Relaxed surfaces of TiMoAs2 (Pmc21)

Miller indices refer to the conventional cell with roughly a = 3.4 Å, b = 6.4 Å, c = 6.1 Å. A slab's termination, or an adsorbate's site, needn't be the most stable one. Unless it was free, the lattice is the bulk crystal's, which may come from another functional.

A (110) slab (12 As, 6 Mo and 6 Ti atoms), relaxed in RPBE:
24
Lattice="6.1483 0 0 0 7.3578 0 0 0 22.7329" pbc="T T F"
As 4.883 1.987 7.342
As 4.303 5.431 7.303
Ti 5.974 7.051 8.187
Mo 3.088 3.355 8.409
Ti 3.18 0.504 8.629
Mo 6.032 4.123 8.689
As 1.85 5.637 9.08
As 1.138 1.918 9.193
As 4.948 0.25 10.467
As 4.265 3.918 10.502
Ti 0.047 5.373 11.128
Mo 2.998 1.742 11.15
Mo 6.072 2.424 11.583
Ti 3.121 6.15 11.605
As 1.19 0.248 12.231
As 1.874 3.915 12.266
As 4.212 2.248 13.54
As 4.924 5.886 13.653
Mo 2.958 0.042 14.044
Ti 0.106 3.662 14.104
Mo 0.014 0.81 14.324
Ti 2.9 4.472 14.546
As 1.809 2.178 15.391
As 1.229 6.093 15.43

A (110) slab with CO added as an adsorbate (12 As, 1 C, 6 Mo, 1 O and 6 Ti atoms), relaxed in RPBE with the first 12 atoms held:
26
Lattice="6.1483 0 0 0 7.3578 0 0 0 22.7329" pbc="T T F"
As 4.883 1.987 6.092
As 4.303 5.431 6.053
Ti 5.974 7.051 6.937
Mo 3.088 3.355 7.159
Ti 3.18 0.504 7.379
Mo 6.032 4.123 7.439
As 1.85 5.637 7.83
As 1.138 1.918 7.943
As 4.948 0.25 9.217
As 4.265 3.918 9.252
Mo 2.998 1.742 9.9
Ti 0.047 5.373 9.878
Ti 3.103 6.164 10.348
Mo 6.074 2.428 10.357
As 1.182 0.252 11.003
As 1.883 3.92 11.009
As 4.196 2.29 12.244
As 4.93 5.931 12.359
Mo 2.95 0.076 12.803
Ti 0.108 3.71 12.847
Mo 6.109 0.872 13.253
Ti 2.931 4.501 13.293
As 1.916 2.225 14.091
As 1.254 6.087 14.156
C 5.336 1.118 15.105
O 4.971 1.267 16.201
